Relaxed structures from a DFT study of interstitial S at the 30° Shockley partial in Si (Fd-3m)

They can include metastable forms and reference structures, such as a clean host or a free molecule. Learned potentials proposed many of the starting structures, and made any amorphous part.

The defect in the perfect supercell (SSi576), relaxed in r2SCAN:
577
Lattice="20.0042 -18.8602 0 20.0042 18.8602 0 0 0 15.3993" pbc="T T T"
Si 20.003 -16.501 0.003
Si 22.225 -15.717 0.004
Si 15.557 -13.359 0.004
Si 22.223 -13.361 0.005
Si 17.779 -12.574 0.004
Si 24.444 -12.575 0.006
Si 11.113 -10.215 0.002
Si 17.778 -10.217 0.005
Si 24.437 -10.219 0.014
Si 13.335 -9.43 0.003
Si 20.001 -9.433 0.007
Si 26.655 -9.43 0.019
Si 13.334 -7.072 0.003
Si 19.995 -7.076 0.008
Si 8.891 -6.284 0.001
Si 15.555 -6.288 0.005
Si 22.214 -6.287 0.016
Si 8.89 -3.927 0.001
Si 15.556 -3.931 0.003
Si 22.219 -3.93 0.011
Si 28.857 -3.908 0.046
Si 35.564 -3.916 0.011
Si 4.446 -3.14 0
Si 11.112 -3.141 0.002
Si 17.779 -3.147 0.004
Si 24.44 -3.141 0.017
Si 4.446 -0.782 0.002
Si 11.113 -0.783 0
Si 17.781 -0.791 -0.001
Si 24.444 -0.784 0.01
Si 37.785 -0.781 0.004
Si 31.094 -0.744 0.037
Si 0 0.003 0.002
Si 6.668 0.005 0.002
Si 13.335 0.002 -0.001
Si 20.002 -0.002 0.003
Si 26.665 0.006 0.014
Si 33.333 0.003 0.009
Si 6.669 2.362 0.002
Si 26.669 2.362 0.006
Si 33.337 2.36 0.006
Si 22.226 3.143 0.001
Si 28.892 3.148 0.005
Si 35.56 3.144 0.004
Si 8.892 3.15 0.001
Si 8.893 5.509 0.002
Si 28.894 5.504 0.002
Si 24.45 6.289 -0.001
Si 31.117 6.288 0.003
Si 11.102 8.664 -0.001
Si 26.673 9.433 -0.001
Si 26.674 11.79 -0.001
Si 15.55 12.594 0.004
Si 22.228 14.934 -0.001
Si 17.783 15.724 0.001
Si 26.543 -7.076 0.083
Si 31.079 -3.089 0.058
Si 28.711 -6.257 0.168
Si 13.324 11.837 0.162
Si 18.89 -15.717 1.929
Si 18.889 -13.36 1.93
Si 25.56 -13.357 1.93
Si 14.446 -12.572 1.929
Si 21.111 -12.575 1.931
Si 14.446 -10.215 1.929
Si 21.107 -10.219 1.935
Si 27.776 -10.211 1.939
Si 10.003 -9.428 1.926
Si 16.668 -9.431 1.93
Si 23.326 -9.431 1.941
Si 29.997 -9.422 1.934
Si 10.003 -7.071 1.925
Si 16.665 -7.074 1.93
Si 12.224 -6.286 1.927
Si 18.887 -6.292 1.934
Si 5.558 -3.926 1.924
Si 12.223 -3.928 1.926
Si 18.89 -3.936 1.928
Si 7.78 -3.14 1.926
Si 14.445 -3.144 1.927
Si 21.11 -3.145 1.935
Si 34.444 -3.136 1.936
Si 1.111 -0.784 1.927
Si 7.78 -0.782 1.926
Si 14.446 -0.787 1.923
Si 21.113 -0.788 1.928
Si 34.447 -0.78 1.934
Si 3.334 0.003 1.927
Si 10.002 0.004 1.925
Si 16.669 -0.004 1.92
Si 23.335 0.001 1.934
Si 36.672 0.002 1.929
Si 3.334 2.36 1.928
Si 10.002 2.362 1.924
Si 16.671 2.354 1.911
Si 23.338 2.357 1.926
Si 29.997 2.38 1.941
Si 36.672 2.359 1.929
Si 5.556 3.146 1.928
Si 12.225 3.149 1.919
Si 18.893 3.141 1.919
Si 25.559 3.146 1.931
Si 32.226 3.148 1.932
Si 12.224 5.508 1.914
Si 18.895 5.499 1.912
Si 25.562 5.503 1.924
Si 32.227 5.504 1.929
Si 7.778 6.291 1.928
Si 14.446 6.296 1.897
Si 21.117 6.286 1.918
Si 27.784 6.29 1.926
Si 21.12 8.644 1.914
Si 27.785 8.647 1.923
Si 14.436 8.659 1.867
Si 16.665 9.432 1.905
Si 23.342 9.432 1.92
Si 16.673 11.79 1.916
Si 23.344 11.789 1.92
Si 18.896 12.575 1.918
Si 25.565 12.577 1.923
Si 18.894 14.933 1.924
Si 21.116 15.719 1.924
Si 23.28 -7.074 1.967
Si 29.973 -7.065 1.989
Si 25.479 -6.28 1.996
Si 32.2 -6.266 2.038
Si 25.538 -3.923 1.952
Si 32.217 -3.91 1.958
Si 27.758 -3.121 1.965
Si 27.767 -0.767 1.951
Si 29.986 0.03 1.956
Si 8.894 -6.284 3.849
Si 4.447 -3.14 3.849
Si 11.113 -0.784 3.85
Si 17.784 -0.799 3.84
Si 13.335 0 3.847
Si 13.336 2.357 3.842
Si 20.007 2.353 3.843
Si 15.56 3.138 3.832
Si 22.228 3.142 3.849
Si 15.561 5.497 3.818
Si 22.231 5.499 3.841
Si 11.114 6.289 3.844
Si 17.784 6.284 3.835
Si 24.452 6.288 3.848
Si 11.111 8.647 3.85
Si 17.784 8.643 3.827
Si 24.456 8.645 3.843
Si 13.337 9.424 3.812
Si 20.008 9.429 3.836
Si 26.676 9.433 3.848
Si 20.015 11.787 3.837
Si 26.678 11.79 3.846
Si 15.56 12.574 3.844
Si 22.235 12.575 3.843
Si 22.23 14.933 3.848
Si 17.782 15.718 3.849
Si 20.003 -16.502 3.853
Si 22.226 -15.716 3.853
Si 15.556 -13.358 3.855
Si 22.225 -13.359 3.856
Si 17.778 -12.574 3.855
Si 24.448 -12.572 3.856
Si 11.112 -10.214 3.852
Si 17.776 -10.217 3.857
Si 24.443 -10.215 3.863
Si 13.334 -9.429 3.854
Si 19.997 -9.432 3.861
Si 26.665 -9.428 3.866
Si 13.333 -7.072 3.853
Si 19.979 -7.075 3.871
Si 26.648 -7.07 3.885
Si 15.554 -6.288 3.855
Si 22.192 -6.285 3.888
Si 28.87 -6.282 3.908
Si 8.89 -3.927 3.85
Si 15.555 -3.932 3.852
Si 22.214 -3.928 3.866
Si 28.883 -3.923 3.877
Si 35.563 -3.928 3.853
Si 17.78 -3.153 3.85
Si 11.113 -3.141 3.851
Si 24.435 -3.137 3.875
Si 31.103 -3.124 3.876
Si 4.446 -0.783 3.851
Si 24.44 -0.78 3.865
Si 31.108 -0.77 3.869
Si 37.785 -0.785 3.852
Si -0.001 0.001 3.852
Si 6.668 0.003 3.851
Si 20.003 -0.004 3.851
Si 26.66 0.012 3.873
Si 33.335 0.006 3.859
Si 6.668 2.36 3.852
Si 26.666 2.367 3.861
Si 33.337 2.362 3.857
Si 8.891 3.146 3.85
Si 35.56 3.145 3.855
Si 28.887 3.158 3.864
Si 8.89 5.504 3.852
Si 28.891 5.512 3.857
Si 31.116 6.29 3.854
Si 13.338 11.779 3.882
Si 32.218 -6.286 5.75
Si 16.681 2.328 5.744
Si 14.456 6.267 5.745
Si 14.458 8.625 5.722
Si 18.892 -15.716 5.779
Si 18.892 -13.359 5.78
Si 25.561 -13.357 5.78
Si 14.445 -12.572 5.779
Si 21.114 -12.573 5.781
Si 14.444 -10.216 5.78
Si 21.113 -10.216 5.785
Si 27.783 -10.213 5.787
Si 10.002 -9.428 5.777
Si 16.666 -9.431 5.782
Si 23.335 -9.429 5.789
Si 10 -7.071 5.776
Si 16.658 -7.073 5.785
Si 23.33 -7.072 5.799
Si 29.997 -7.073 5.819
Si 12.222 -6.286 5.778
Si 18.877 -6.288 5.793
Si 25.554 -6.285 5.813
Si 5.558 -3.927 5.774
Si 12.222 -3.93 5.776
Si 18.886 -3.931 5.782
Si 25.555 -3.927 5.795
Si 32.227 -3.927 5.787
Si 7.78 -3.141 5.775
Si 14.444 -3.146 5.776
Si 21.107 -3.142 5.788
Si 27.778 -3.14 5.803
Si 34.45 -3.142 5.777
Si 1.113 -0.784 5.775
Si 7.779 -0.783 5.776
Si 14.446 -0.79 5.771
Si 21.11 -0.786 5.781
Si 27.778 -0.782 5.793
Si 34.45 -0.784 5.78
Si 3.335 0.003 5.776
Si 10.002 0.001 5.775
Si 16.674 -0.022 5.761
Si 23.331 0.004 5.787
Si 29.998 0.011 5.792
Si 36.673 0.001 5.778
Si 3.334 2.36 5.778
Si 10.002 2.359 5.774
Si 23.335 2.36 5.779
Si 30.001 2.367 5.785
Si 36.673 2.359 5.779
Si 5.557 3.146 5.778
Si 12.226 3.14 5.769
Si 18.896 3.135 5.765
Si 32.226 3.147 5.781
Si 25.556 3.15 5.784
Si 12.227 5.497 5.765
Si 18.902 5.493 5.755
Si 25.559 5.506 5.777
Si 32.227 5.504 5.779
Si 7.78 6.289 5.779
Si 21.122 6.283 5.764
Si 27.781 6.295 5.78
Si 21.129 8.64 5.755
Si 27.783 8.65 5.776
Si 10.003 9.43 5.781
Si 16.678 9.424 5.753
Si 23.348 9.431 5.766
Si 16.691 11.783 5.754
Si 23.353 11.788 5.763
Si 18.909 12.573 5.76
Si 25.57 12.576 5.77
Si 18.898 14.931 5.771
Si 21.119 15.719 5.773
Si 15.591 5.428 7.634
Si 13.353 9.404 7.641
Si 13.364 11.769 7.594
Si 20.005 -16.501 7.703
Si 22.227 -15.715 7.703
Si 15.557 -13.358 7.704
Si 22.228 -13.357 7.705
Si 17.78 -12.573 7.705
Si 24.451 -12.571 7.706
Si 11.111 -10.214 7.703
Si 17.779 -10.216 7.706
Si 24.452 -10.213 7.712
Si 13.333 -9.429 7.704
Si 20.001 -9.431 7.709
Si 26.676 -9.427 7.717
Si 13.329 -7.072 7.705
Si 19.998 -7.074 7.712
Si 26.679 -7.07 7.734
Si 8.89 -6.285 7.702
Si 15.549 -6.287 7.708
Si 22.221 -6.287 7.721
Si 8.889 -3.928 7.701
Si 15.553 -3.93 7.703
Si 22.221 -3.929 7.712
Si 28.895 -3.932 7.725
Si 35.571 -3.931 7.694
Si 4.447 -3.14 7.699
Si 11.111 -3.144 7.701
Si 17.776 -3.146 7.705
Si 24.443 -3.141 7.717
Si 31.116 -3.138 7.714
Si 4.446 -0.783 7.701
Si 11.111 -0.788 7.7
Si 17.779 -0.79 7.699
Si 24.445 -0.784 7.711
Si 31.115 -0.78 7.711
Si 37.788 -0.785 7.701
Si 0.001 0.002 7.701
Si 6.669 0.003 7.701
Si 13.334 -0.007 7.697
Si 20 -0.001 7.704
Si 26.666 0.005 7.714
Si 33.339 0.003 7.705
Si 13.337 2.348 7.691
Si 6.669 2.36 7.702
Si 20.003 2.356 7.696
Si 26.668 2.362 7.707
Si 33.339 2.36 7.705
Si 8.892 3.145 7.7
Si 15.575 3.09 7.665
Si 22.224 3.145 7.702
Si 35.562 3.145 7.704
Si 28.89 3.151 7.708
Si 8.893 5.503 7.702
Si 22.228 5.501 7.695
Si 28.892 5.507 7.704
Si 11.119 6.283 7.692
Si 17.794 6.271 7.678
Si 24.449 6.29 7.7
Si 31.115 6.289 7.704
Si 11.122 8.641 7.697
Si 17.81 8.631 7.665
Si 24.451 8.647 7.696
Si 20.026 9.424 7.678
Si 26.673 9.434 7.7
Si 20.038 11.782 7.672
Si 26.672 11.791 7.7
Si 15.579 12.571 7.672
Si 22.249 12.575 7.687
Si 22.231 14.933 7.697
Si 17.787 15.717 7.696
Si 28.909 -6.291 7.764
Si 32.277 -6.279 9.468
Si 14.485 6.166 9.547
Si 14.535 8.482 9.462
Si 18.893 -15.714 9.628
Si 18.893 -13.358 9.629
Si 25.565 -13.354 9.63
Si 14.445 -12.573 9.629
Si 21.116 -12.572 9.63
Si 14.445 -10.216 9.629
Si 21.115 -10.215 9.633
Si 27.796 -10.208 9.639
Si 10.001 -9.428 9.627
Si 16.667 -9.43 9.63
Si 23.338 -9.429 9.636
Si 9.999 -7.071 9.627
Si 16.664 -7.073 9.63
Si 23.337 -7.072 9.644
Si 12.22 -6.286 9.629
Si 18.886 -6.288 9.634
Si 5.556 -3.927 9.625
Si 12.221 -3.929 9.627
Si 18.889 -3.931 9.63
Si 25.557 -3.928 9.642
Si 32.248 -3.929 9.626
Si 7.778 -3.142 9.626
Si 14.444 -3.144 9.628
Si 21.11 -3.143 9.635
Si 27.778 -3.138 9.643
Si 34.462 -3.136 9.618
Si 1.113 -0.784 9.626
Si 7.778 -0.786 9.626
Si 14.445 -0.787 9.625
Si 21.112 -0.786 9.629
Si 27.779 -0.781 9.638
Si 34.455 -0.78 9.628
Si 3.335 0.003 9.626
Si 10 -0.002 9.625
Si 16.669 -0.007 9.624
Si 23.334 0.002 9.634
Si 30.001 0.007 9.634
Si 36.678 0.004 9.626
Si 16.672 2.348 9.616
Si 3.336 2.361 9.628
Si 10 2.354 9.624
Si 23.336 2.359 9.627
Si 30.003 2.363 9.631
Si 36.675 2.361 9.628
Si 5.558 3.148 9.628
Si 12.224 3.133 9.617
Si 18.893 3.139 9.62
Si 25.557 3.147 9.631
Si 32.227 3.145 9.63
Si 12.229 5.486 9.612
Si 18.897 5.496 9.613
Si 25.559 5.504 9.626
Si 32.227 5.503 9.629
Si 7.784 6.293 9.629
Si 21.117 6.286 9.619
Si 27.781 6.291 9.628
Si 21.122 8.643 9.614
Si 27.783 8.648 9.626
Si 10.022 9.428 9.632
Si 16.701 9.404 9.584
Si 23.342 9.432 9.621
Si 16.733 11.772 9.572
Si 23.341 11.789 9.622
Si 18.939 12.568 9.592
Si 25.562 12.576 9.625
Si 18.896 14.928 9.62
Si 21.118 15.718 9.623
Si 30.054 -7.074 9.687
Si 25.562 -6.286 9.656
Si 13.67 11.576 11.023
Si 13.46 9.247 11.343
Si 35.562 -3.921 11.545
Si 31.102 -3.144 11.542
Si 17.78 -0.791 11.55
Si 13.335 0 11.55
Si 13.336 2.357 11.546
Si 20.003 2.356 11.547
Si 15.562 3.134 11.543
Si 15.564 5.489 11.53
Si 22.227 5.501 11.546
Si 11.117 6.292 11.538
Si 17.785 6.281 11.536
Si 24.449 6.289 11.55
Si 17.79 8.638 11.53
Si 24.451 8.646 11.547
Si 11.148 8.653 11.543
Si 20.01 9.428 11.538
Si 20.006 11.786 11.544
Si 15.687 12.588 11.514
Si 22.228 12.575 11.548
Si 22.227 14.932 11.549
Si 17.785 15.72 11.548
Si 20.005 -16.5 11.552
Si 22.228 -15.714 11.553
Si 15.557 -13.359 11.553
Si 22.229 -13.356 11.554
Si 17.78 -12.574 11.554
Si 24.451 -12.569 11.555
Si 11.112 -10.215 11.552
Si 17.779 -10.216 11.555
Si 24.453 -10.211 11.56
Si 13.334 -9.43 11.553
Si 20.001 -9.431 11.557
Si 26.678 -9.425 11.566
Si 13.332 -7.072 11.553
Si 19.997 -7.074 11.558
Si 26.684 -7.066 11.58
Si 8.89 -6.284 11.552
Si 15.554 -6.287 11.555
Si 22.217 -6.287 11.563
Si 28.913 -6.273 11.617
Si 8.889 -3.927 11.551
Si 15.555 -3.93 11.553
Si 22.222 -3.93 11.56
Si 28.88 -3.922 11.573
Si 4.445 -3.141 11.55
Si 11.111 -3.142 11.552
Si 17.778 -3.147 11.554
Si 24.444 -3.142 11.564
Si 4.445 -0.784 11.551
Si 11.112 -0.785 11.551
Si 24.445 -0.785 11.559
Si 31.115 -0.784 11.554
Si 37.788 -0.782 11.551
Si 0.002 0.003 11.551
Si 6.667 0.002 11.551
Si 20.002 -0.001 11.553
Si 26.667 0.003 11.562
Si 33.339 0 11.554
Si 6.668 2.36 11.552
Si 26.669 2.36 11.556
Si 33.338 2.358 11.554
Si 8.891 3.146 11.55
Si 22.225 3.144 11.551
Si 28.891 3.147 11.556
Si 35.561 3.144 11.553
Si 8.894 5.504 11.552
Si 28.893 5.504 11.553
Si 31.116 6.288 11.553
Si 26.672 9.433 11.55
Si 26.672 11.79 11.55
S 12.209 11.374 12.515
Si 14.448 6.303 13.45
Si 14.453 8.668 13.412
Si 18.892 -15.715 13.478
Si 18.892 -13.358 13.478
Si 25.561 -13.357 13.479
Si 14.446 -12.573 13.478
Si 21.114 -12.573 13.479
Si 14.445 -10.216 13.478
Si 21.113 -10.217 13.481
Si 27.785 -10.209 13.492
Si 10.002 -9.428 13.476
Si 16.668 -9.431 13.479
Si 23.335 -9.43 13.484
Si 30.001 -9.393 13.487
Si 10.001 -7.071 13.476
Si 16.665 -7.074 13.479
Si 23.326 -7.072 13.488
Si 12.223 -6.286 13.477
Si 18.886 -6.289 13.482
Si 25.545 -6.284 13.5
Si 5.557 -3.926 13.475
Si 12.223 -3.929 13.476
Si 18.889 -3.932 13.479
Si 25.551 -3.927 13.493
Si 32.197 -3.802 13.515
Si 7.779 -3.14 13.476
Si 14.445 -3.144 13.477
Si 21.11 -3.144 13.483
Si 27.771 -3.137 13.499
Si 34.457 -3.14 13.483
Si 1.111 -0.784 13.476
Si 7.779 -0.782 13.476
Si 14.446 -0.787 13.474
Si 21.113 -0.787 13.478
Si 27.776 -0.78 13.49
Si 34.45 -0.781 13.48
Si 3.333 0.002 13.476
Si 10.002 0.005 13.475
Si 16.67 -0.005 13.474
Si 23.334 0.001 13.482
Si 30.001 0.002 13.484
Si 36.674 0.004 13.477
Si 3.334 2.359 13.477
Si 10.003 2.363 13.475
Si 16.672 2.351 13.467
Si 23.336 2.358 13.476
Si 30.003 2.359 13.479
Si 36.673 2.36 13.478
Si 5.556 3.146 13.477
Si 18.892 3.141 13.471
Si 25.558 3.146 13.479
Si 32.226 3.144 13.479
Si 12.226 3.151 13.471
Si 12.226 5.51 13.464
Si 18.894 5.499 13.465
Si 25.56 5.503 13.475
Si 32.227 5.502 13.478
Si 7.779 6.292 13.478
Si 21.116 6.286 13.469
Si 27.782 6.29 13.476
Si 21.118 8.644 13.466
Si 27.784 8.647 13.475
Si 16.679 9.421 13.456
Si 23.34 9.432 13.471
Si 16.672 11.776 13.486
Si 23.34 11.789 13.472
Si 18.893 12.574 13.474
Si 25.562 12.577 13.474
Si 18.891 14.932 13.475
Si 21.115 15.718 13.474
Si 29.791 -7.015 13.687
Si 31.916 -6.041 14.006
Si 13.316 9.476 15.343
Si 13.336 2.36 15.394
Si 20.004 2.356 15.396
Si 15.558 3.145 15.386
Si 15.557 5.504 15.374
Si 22.228 5.501 15.394
Si 11.115 6.302 15.391
Si 17.782 6.286 15.388
Si 17.786 8.644 15.386
Si 24.451 8.646 15.395
Si 20.008 9.431 15.39
Si 20.01 11.788 15.394
Si 22.231 12.576 15.396
